Relaxed crystal structures

CuZn3InS5 (P1), relaxed in r2SCAN+rVV10:
{"group": "P1", "cell": {"a": 6.299, "b": 6.628, "c": 10.127, "alpha": 109.11, "beta": 90.02, "gamma": 89.98}, "sites": [["Cu", "1a", 0, 0, 0], ["Cu", "1a", 0.4992, 0.8709, 0.3972], ["Zn", "1a", 0.0028, 0.2027, 0.4016], ["Zn", "1a", 0.4969, 0.2648, 0.2068], ["Zn", "1a", 0.4956, 0.4627, 0.5892], ["Zn", "1a", 0.4985, 0.6694, 0.0016], ["Zn", "1a", 0.99, 0.402, 0.7942], ["Zn", "1a", 0.9969, 0.7994, 0.598], ["In", "1a", 0.4988, 0.0614, 0.7993], ["In", "1a", 0.9975, 0.5982, 0.1997], ["S", "1a", 0.3619, 0.9987, 0.0102], ["S", "1a", 0.365, 0.4146, 0.797], ["S", "1a", 0.3668, 0.7903, 0.5863], ["S", "1a", 0.3687, 0.195, 0.3999], ["S", "1a", 0.3906, 0.6, 0.2007], ["S", "1a", 0.8615, 0.8802, 0.4079], ["S", "1a", 0.8668, 0.247, 0.1983], ["S", "1a", 0.8671, 0.6715, 0.9892], ["S", "1a", 0.8664, 0.4697, 0.5973], ["S", "1a", 0.8913, 0.0676, 0.8016]]}

MgIn2Se2S2 (R-3m), relaxed in r2SCAN+rVV10:
{"group": "R-3m", "cell": {"a": 3.986, "c": 38.939}, "sites": [["Mg", "3a", 0, 0, 0], ["In", "6c", 0, 0, 0.2397], ["Se", "6c", 0, 0, 0.1259], ["S", "6c", 0, 0, 0.3009]]}

CuInGeS4 (I-4), relaxed in r2SCAN+rVV10:
{"group": "I-4", "cell": {"a": 5.522, "c": 10.058}, "sites": [["Cu", "2a", 0, 0, 0], ["In", "2b", 0, 0, 0.5], ["Ge", "2c", 0, 0.5, 0.25], ["S", "8g", 0.2292, 0.2406, 0.1356]]}

ScIn3S6 (R-3), relaxed in r2SCAN+rVV10:
{"group": "R-3", "cell": {"a": 6.548, "c": 35.152}, "sites": [["Sc", "6c", 0, 0, 0.3275], ["In", "6c", 0, 0, 0.0723], ["In", "6c", 0, 0, 0.1779], ["In", "6c", 0, 0, 0.4266], ["S", "18f", 0.7, -0.0021, 0.1249], ["S", "18f", 0.3027, -0.0092, 0.3747]]}

CuZn3InS5 (C2221), relaxed in r2SCAN+rVV10:
{"group": "C222_1", "cell": {"a": 5.414, "b": 27.209, "c": 5.423}, "sites": [["Cu", "4b", 0, 0.052, 0.25], ["In", "4b", 0, 0.4483, 0.25], ["Zn", "4b", 0, 0.2498, 0.25], ["Zn", "4b", 0, 0.6525, 0.25], ["Zn", "4b", 0, 0.8476, 0.25], ["S", "4a", 0.2204, 0, 0], ["S", "8c", 0.2362, 0.1037, 0.4858], ["S", "8c", 0.2504, 0.2012, -0.0005]]}

CuInSnS4 (I-4), relaxed in r2SCAN+rVV10:
{"group": "I-4", "cell": {"a": 5.477, "c": 10.807}, "sites": [["Cu", "2a", 0, 0, 0], ["In", "2b", 0, 0, 0.5], ["Sn", "2c", 0, 0.5, 0.25], ["S", "8g", 0.2483, 0.2228, 0.1289]]}
